Relaxed surfaces of MnNi2 (Immm)

Miller indices refer to the conventional cell with roughly a = 2.7 Å, b = 7.7 Å, c = 3.4 Å. A slab's termination, or an adsorbate's site, needn't be the most stable one. Unless it was free, the lattice is the bulk crystal's, which may come from another functional.

A (101) slab (24 Mn and 48 Ni atoms), relaxed in r2SCAN:
72
Lattice="7.5123 0 0 -0.1487 8.7934 0 0 0 24.6617" pbc="T T F"
Mn 2.652 1.585 6.98
Mn 6.351 3.753 7.028
Mn 2.577 5.982 6.98
Mn 6.277 8.15 7.028
Ni 0.167 1.598 7.24
Ni 1.412 3.819 7.241
Ni 0.092 5.995 7.24
Ni 1.338 8.216 7.241
Ni 5.185 1.571 7.268
Ni 3.881 3.812 7.263
Ni 5.11 5.967 7.268
Ni 3.806 8.209 7.263
Mn 0.193 0.144 9.196
Ni 2.724 0.191 9.229
Ni 5.234 0.185 9.247
Ni 1.443 2.358 9.215
Mn 3.929 2.364 9.247
Ni 6.473 2.354 9.228
Mn 0.118 4.541 9.196
Ni 2.65 4.587 9.229
Ni 5.16 4.581 9.247
Ni 1.369 6.754 9.215
Mn 3.854 6.761 9.247
Ni 6.398 6.751 9.228
Ni 4.063 0.925 11.302
Mn 1.552 0.972 11.313
Ni 6.547 0.951 11.291
Mn 5.248 3.135 11.275
Ni 0.255 3.158 11.298
Ni 2.743 3.183 11.3
Ni 3.988 5.322 11.302
Ni 6.473 5.348 11.291
Mn 1.478 5.368 11.313
Mn 5.173 7.531 11.275
Ni 0.181 7.554 11.298
Ni 2.669 7.58 11.3
Mn 2.849 1.731 13.348
Mn 2.775 6.128 13.348
Ni 0.339 1.777 13.36
Ni 5.366 1.751 13.371
Ni 1.584 3.916 13.362
Ni 4.072 3.942 13.364
Mn 6.592 3.964 13.387
Ni 5.292 6.148 13.371
Ni 0.264 6.174 13.36
Ni 1.509 8.313 13.362
Ni 3.997 8.338 13.364
Mn 6.517 8.361 13.387
Mn 0.473 0.338 15.414
Ni 2.958 0.345 15.447
Ni 5.441 0.349 15.434
Ni 1.677 2.512 15.432
Ni 6.68 2.518 15.415
Mn 0.398 4.735 15.414
Ni 2.884 4.742 15.447
Ni 5.367 4.745 15.434
Ni 1.603 6.908 15.432
Ni 6.605 6.915 15.415
Mn 4.209 2.558 15.466
Mn 4.134 6.955 15.466
Ni 4.235 1.105 17.422
Ni 6.729 1.132 17.394
Ni 0.446 3.287 17.399
Ni 2.915 3.28 17.421
Ni 4.16 5.501 17.422
Ni 6.655 5.528 17.394
Ni 0.372 7.684 17.399
Ni 2.84 7.676 17.421
Mn 5.488 3.346 17.634
Mn 5.413 7.742 17.634
Mn 1.75 1.117 17.682
Mn 1.675 5.514 17.682
